BaCdH2O2At2 (Cm)

BaCdH2O2At2 was modelled from CaHOAt (C2/m; itself a constructed crystal) by replacing 50% of the Ca by Ba in an ordered pattern, then replacing Ca by Cd.

HSE06: hybrid DFT (our DFT code), gave the structure
r2SCAN: meta-GGA DFT (our DFT code), relaxed for itself
PET-MAD-S 1.6+D3(BJ): machine-learned potential, relaxed for itself

Computing times, on virtual CPUs of a shared AMD EPYC server
Method | k-points | One run
HSE06 (our DFT code) | 4×4×3 | 2.8 min on 2 CPUs
r2SCAN (our DFT code) | 6×6×4 | 3 min on 1 CPU
r2SCAN+rVV10 (VASP) | 6×6×4 | not given
rMGGAC (VASP) | 6×6×4 | not given
DSH (VASP) | 3×3×2 | not given
PET-MAD-S 1.6+D3(BJ) | n/a | under 1 s on 1 CPU
One run is the wall time to compute the 8-atom cell from scratch, at fixed geometry with those k-points, plus any analysis of its bands, orbitals and charges, which differs between methods. One run of DSH (VASP) leaves out the run for its permittivity. Semilocal runs correct the energies, forces and stresses of HSE06 (our DFT code) for a coarse k-mesh, and a single run's time leaves them out.

Spin-orbit coupling splits the 6p bands of At by 2 eV or more, so the gaps, masses and densities of states of a method without it are rough. The HSE06 k-mesh is coarse, which can put its gap about 0.05 eV off.

Monoclinic, Cm (No. 8), with a = 13.455 Å, b = 4.592 Å, c = 7.117 Å, β = 109.4°
H 2a (0.4112, 0, 0.607), 2a (0.6287, 0, 0.517)
O 2a (0.3389, 0, 0.604), 2a (0.6792, 0, 0.448)
Ba 2a (0.1769, 0, 0.277)
Cd 2a (0.8361, 0, 0.694)
At 2a (0.0660, 0, 0.734), 2a (0.8630, 0, 0.119)

Ba has 3 O at 2.59 to 2.60 Å; Cd has 2 At at 2.92 to 3.01 and 3 O at 2.25 to 2.39 Å.

Property | HSE06 | r2SCAN | PET-MAD-S 1.6+D3(BJ)
Band gap (eV) | 2.83 | 2.38 | n/a
Formation energy (eV/atom) | −1.516 | −1.533 | n/a
Volume per atom (Å³) | 25.91 | 25.52 | 24.84
Bulk modulus (GPa) | n/a | n/a | 20
Harmonic-mean electron mass (m_e) | n/a | 0.317 | n/a

In HSE06 the gap is indirect. The hybrid DSH in the program VASP disagrees on the band gap, giving 3.95 eV.

At 0 K, HSE06 finds no imaginary vibration at the zone centre.